Relaxed crystal structures

CsPrZnSe3 (Cmcm), relaxed in r2SCAN+rVV10:
{"group": "Cmcm", "cell": {"a": 4.256, "b": 15.728, "c": 11.316}, "sites": [["Cs", "4c", 0, 0.26, 0.25], ["Pr", "4a", 0, 0, 0], ["Zn", "4c", 0, 0.5413, 0.25], ["Se", "4c", 0, 0.9458, 0.25], ["Se", "8f", 0, 0.3771, 0.5673]]}

CsZnInSe3 (Cmcm), relaxed in r2SCAN+rVV10:
{"group": "Cmcm", "cell": {"a": 4.003, "b": 15.661, "c": 10.945}, "sites": [["Cs", "4c", 0, 0.2581, 0.25], ["In", "4a", 0, 0, 0], ["Zn", "4c", 0, 0.5405, 0.25], ["Se", "4c", 0, 0.9469, 0.25], ["Se", "8f", 0, 0.3848, 0.5529]]}
